Relaxed surfaces of HgSe4Ta28Te4 (I4/mmm)

Miller indices refer to the conventional cell with roughly a = 3.4 Å, c = 127.4 Å. A slab's termination, or an adsorbate's site, needn't be the most stable one. Unless it was free, the lattice is the bulk crystal's, which may come from another functional.

A (118) slab (5 Hg, 20 Se, 140 Ta and 20 Te atoms), relaxed in r2SCAN+rVV10 with the first 77 atoms held:
185
Lattice="4.7637 0 0 2.3818 64.865 0 0 0 28.5178" pbc="T T F"
Se 2.382 13.905 11.716
Hg 4.764 63.815 11.903
Te 4.764 33.005 12.144
Se 4.764 48.861 12.09
Te 4.764 16.912 12.162
Se 4.764 1.596 12.296
Ta 2.382 50.071 12.27
Ta 2.382 18.448 12.39
Ta 2.382 34.572 12.376
Ta 2.382 2.804 12.475
Ta 4.764 51.678 12.509
Ta 4.764 19.988 12.619
Ta 4.764 36.107 12.604
Ta 4.764 4.415 12.714
Ta 2.382 53.228 12.739
Ta 2.382 37.671 12.837
Ta 2.382 5.964 12.944
Ta 2.382 21.554 12.851
Ta 4.764 54.839 12.978
Ta 4.764 23.147 13.088
Ta 4.764 39.269 13.074
Ta 4.764 7.578 13.184
Ta 2.382 56.452 13.217
Ta 2.382 24.745 13.325
Ta 2.382 40.862 13.31
Ta 2.382 9.188 13.423
Ta 4.764 58.001 13.447
Ta 4.764 42.428 13.543
Ta 4.764 26.309 13.557
Ta 4.764 10.738 13.653
Ta 2.382 59.612 13.687
Ta 2.382 27.845 13.785
Ta 2.382 43.968 13.772
Ta 2.382 12.345 13.892
Se 4.764 60.82 13.866
Te 4.764 29.411 14.018
Te 4.764 45.504 14
Se 4.764 13.555 14.072
Hg 2.382 63.466 14.259
Se 2.382 48.511 14.446
Te 2.382 16.562 14.518
Te 2.382 32.655 14.5
Ta 4.764 49.721 14.626
Se 2.382 1.246 14.652
Ta 4.764 18.098 14.746
Ta 4.764 34.222 14.732
Ta 4.764 2.454 14.831
Ta 2.382 51.328 14.865
Ta 2.382 19.638 14.975
Ta 2.382 35.757 14.96
Ta 2.382 4.065 15.07
Ta 4.764 52.878 15.095
Ta 4.764 21.204 15.207
Ta 4.764 37.321 15.193
Ta 4.764 5.614 15.3
Ta 2.382 54.489 15.334
Ta 2.382 22.798 15.444
Ta 2.382 38.919 15.43
Ta 2.382 7.228 15.54
Ta 4.764 56.102 15.573
Ta 4.764 24.395 15.681
Ta 4.764 40.512 15.666
Ta 4.764 8.838 15.779
Ta 2.382 57.651 15.803
Ta 2.382 25.959 15.913
Ta 2.382 42.078 15.899
Ta 2.382 10.389 16.009
Ta 4.764 59.262 16.043
Ta 4.764 27.495 16.141
Ta 4.764 43.618 16.128
Ta 4.764 11.995 16.248
Se 2.382 60.471 16.222
Se 2.382 13.205 16.428
Te 2.382 29.061 16.374
Te 2.382 45.154 16.356
Hg 4.764 63.116 16.615
Se 4.764 48.161 16.802
Te 4.764 18.436 6.626
Se 4.764 2.815 7.254
Ta 2.382 19.402 7.724
Ta 2.382 3.703 7.965
Ta 4.764 20.884 8.021
Ta 4.764 5.293 8.148
Ta 2.382 22.295 8.331
Te 4.764 29.558 8.297
Ta 2.382 6.686 8.442
Ta 4.764 23.827 8.547
Ta 4.764 8.257 8.673
Ta 2.382 25.355 8.784
Ta 2.382 9.826 8.906
Se 4.764 13.883 8.893
Ta 4.764 26.798 8.898
Ta 4.764 11.248 9.029
Ta 2.382 28.301 9.051
Te 2.382 34.022 9.105
Ta 2.382 12.829 9.321
Se 2.382 49.677 9.429
Te 2.382 17.276 9.579
Hg 2.382 64.139 9.751
Se 2.382 1.928 9.902
Ta 4.764 18.804 9.884
Ta 4.764 3.145 10.075
Ta 4.764 35.043 10.134
Ta 4.764 50.578 10.093
Ta 2.382 52.187 10.218
Ta 2.382 20.335 10.285
Ta 2.382 36.573 10.329
Ta 2.382 4.763 10.416
Ta 4.764 53.587 10.519
Ta 4.764 21.913 10.594
Ta 4.764 38.007 10.621
Ta 4.764 6.339 10.701
Ta 2.382 23.485 10.831
Ta 2.382 39.602 10.833
Te 2.382 45.447 10.789
Ta 2.382 55.174 10.752
Ta 2.382 7.919 10.913
Ta 4.764 56.757 10.992
Ta 4.764 25.058 11.06
Ta 4.764 41.19 11.094
Ta 2.382 58.187 11.109
Se 2.382 60.824 11.101
Ta 4.764 9.493 11.165
Ta 2.382 26.657 11.224
Ta 2.382 42.647 11.232
Ta 4.764 28.235 11.293
Ta 2.382 11.078 11.35
Te 2.382 29.787 11.448
Ta 4.764 12.726 11.493
Ta 4.764 44.166 11.481
Ta 4.764 59.769 11.459
Ta 2.382 17.9 17.036
Ta 2.382 49.341 17.025
Ta 2.382 2.298 17.059
Te 4.764 32.279 17.069
Ta 2.382 33.832 17.225
Ta 4.764 50.988 17.167
Ta 4.764 19.42 17.286
Ta 4.764 35.409 17.293
Se 4.764 1.242 17.416
Ta 4.764 3.88 17.409
Ta 2.382 20.876 17.424
Ta 2.382 52.573 17.353
Ta 2.382 5.309 17.526
Ta 2.382 37.008 17.457
Ta 4.764 54.148 17.605
Te 4.764 16.619 17.729
Ta 4.764 22.464 17.684
Ta 4.764 38.581 17.687
Ta 4.764 6.893 17.766
Ta 2.382 55.727 17.816
Ta 2.382 24.06 17.897
Ta 2.382 40.153 17.924
Ta 2.382 8.479 17.999
Ta 4.764 57.304 18.102
Ta 4.764 25.493 18.189
Ta 4.764 41.731 18.233
Ta 4.764 9.879 18.299
Ta 2.382 11.488 18.425
Ta 2.382 27.024 18.384
Ta 2.382 58.921 18.443
Ta 2.382 43.263 18.634
Se 4.764 60.138 18.616
Hg 2.382 62.793 18.767
Te 4.764 44.791 18.939
Se 4.764 12.389 19.088
Ta 4.764 49.238 19.196
Te 4.764 28.044 19.413
Ta 4.764 33.765 19.467
Ta 2.382 50.818 19.489
Ta 2.382 35.268 19.62
Se 2.382 48.183 19.625
Ta 4.764 52.24 19.612
Ta 4.764 36.711 19.734
Ta 2.382 53.809 19.845
Ta 2.382 38.239 19.971
Ta 4.764 55.38 20.076
Te 2.382 32.508 20.221
Ta 4.764 39.771 20.187
Ta 2.382 56.774 20.37
Ta 2.382 41.182 20.496
Ta 4.764 58.364 20.553
Ta 4.764 42.664 20.794
Se 2.382 59.251 21.264
Te 2.382 43.63 21.892

A (105) slab (4 Hg, 16 Se, 112 Ta and 16 Te atoms), relaxed in r2SCAN+rVV10 with the first 64 atoms held:
148
Lattice="3.3684 0 0 -1.6842 64.7118 0 0 0 29.1721" pbc="T T F"
Ta 0 42.669 11.703
Ta 0 18.545 11.934
Te 1.684 31.461 11.93
Ta 1.684 6.237 12.017
Ta 1.684 58.219 12.045
Ta 0 21.712 12.349
Ta 1.684 34.57 12.338
Se 0 47.223 12.3
Ta 1.684 9.405 12.433
Hg 1.684 62.082 12.552
Ta 0 50.047 12.671
Se 1.684 12.229 12.803
Ta 0 24.881 12.765
Ta 1.684 37.74 12.754
Ta 0 1.233 13.059
Ta 0 53.215 13.087
Te 0 27.99 13.174
Ta 1.684 40.907 13.17
Ta 1.684 16.782 13.401
Ta 0 4.4 13.475
Ta 0 56.385 13.503
Te 1.684 43.99 13.575
Ta 1.684 19.895 13.81
Ta 0 32.812 13.806
Ta 0 7.632 13.899
Se 0 59.211 13.874
Ta 1.684 48.217 14.13
Ta 1.684 23.094 14.23
Ta 0 35.919 14.214
Ta 0 10.796 14.314
Ta 1.684 51.381 14.545
Ta 1.684 26.201 14.637
Ta 0 39.118 14.634
Se 0 64.514 14.57
Ta 1.684 2.628 14.941
Te 0 15.023 14.869
Ta 0 42.231 15.043
Ta 1.684 54.613 14.969
Ta 0 18.106 15.274
Te 1.684 31.023 15.27
Ta 1.684 5.798 15.357
Ta 1.684 57.781 15.385
Se 0 46.785 15.64
Ta 0 21.273 15.689
Ta 1.684 34.132 15.678
Ta 1.684 8.967 15.773
Hg 1.684 61.643 15.892
Ta 0 49.608 16.011
Se 1.684 11.79 16.143
Ta 0 24.443 16.105
Ta 1.684 37.301 16.094
Ta 0 0.794 16.399
Ta 0 52.777 16.427
Te 0 27.552 16.513
Ta 1.684 40.468 16.51
Ta 1.684 16.344 16.741
Ta 0 3.962 16.814
Ta 0 55.947 16.843
Te 1.684 43.552 16.915
Ta 1.684 19.457 17.15
Ta 0 32.374 17.146
Ta 0 7.194 17.239
Se 0 58.773 17.214
Ta 1.684 47.779 17.469
Ta 1.684 49.658 7.623
Te 0 16.539 7.701
Se 1.684 1.006 7.754
Ta 1.684 52.299 8.005
Te 1.684 32.47 8.166
Ta 1.684 55.397 8.412
Ta 1.684 3.478 8.606
Ta 1.684 58.058 8.728
Ta 0 19.107 8.838
Se 0 47.873 8.801
Ta 1.684 6.598 8.971
Se 1.684 12.356 9.221
Ta 0 22.146 9.261
Te 0 28.018 9.289
Ta 1.684 35.048 9.265
Hg 1.684 62.595 9.255
Ta 1.684 9.738 9.399
Ta 0 50.589 9.47
Ta 0 1.549 9.647
Ta 0 25.227 9.672
Ta 1.684 38.131 9.656
Te 1.684 43.987 9.809
Ta 0 53.638 9.813
Ta 1.684 17.21 9.87
Ta 1.684 41.2 10.086
Ta 0 4.815 10.235
Ta 0 33.174 10.328
Ta 0 56.669 10.264
Se 0 59.462 10.328
Ta 0 8.028 10.629
Ta 1.684 20.364 10.551
Ta 1.684 48.621 10.773
Ta 0 11.324 10.904
Ta 0 36.366 10.946
Ta 1.684 23.514 10.956
Ta 1.684 26.758 11.184
Se 1.684 0.199 11.261
Ta 1.684 51.853 11.297
Te 0 15.506 11.423
Ta 0 39.504 11.358
Ta 1.684 3.005 11.624
Ta 1.684 54.986 11.706
Ta 1.684 22.61 17.498
Ta 0 35.532 17.494
Ta 0 10.401 17.675
Ta 1.684 50.997 17.808
Ta 0 38.652 17.902
Ta 1.684 25.792 18.031
Se 0 64.234 18.111
Ta 1.684 2.305 18.22
Ta 1.684 54.165 18.225
Ta 0 41.821 18.451
Te 0 14.809 18.591
Ta 0 17.777 18.601
Ta 1.684 5.367 18.686
Ta 1.684 57.413 18.813
Ta 1.684 8.455 19.018
Ta 0 20.829 18.978
Te 1.684 30.847 18.993
Ta 1.684 33.834 18.974
Ta 0 49.32 19.065
Se 0 46.71 19.153
Hg 1.684 61.119 19.2
Ta 0 23.877 19.368
Ta 1.684 36.872 19.359
Ta 0 52.387 19.508
Ta 0 0.898 19.73
Se 1.684 11.175 19.651
Ta 1.684 39.906 19.781
Ta 0 55.486 19.865
Ta 0 3.591 20.057
Ta 1.684 16.47 20.231
Te 0 26.752 20.189
Ta 1.684 19.113 20.432
Ta 0 6.739 20.469
Ta 0 32.531 20.61
Te 1.684 42.77 20.607
Se 0 57.964 20.705
Ta 0 9.404 20.85
Ta 1.684 22.11 20.806
Ta 0 35.162 20.815
Ta 0 38.133 21.212
Ta 1.684 24.691 21.297
Ta 0 40.708 21.717
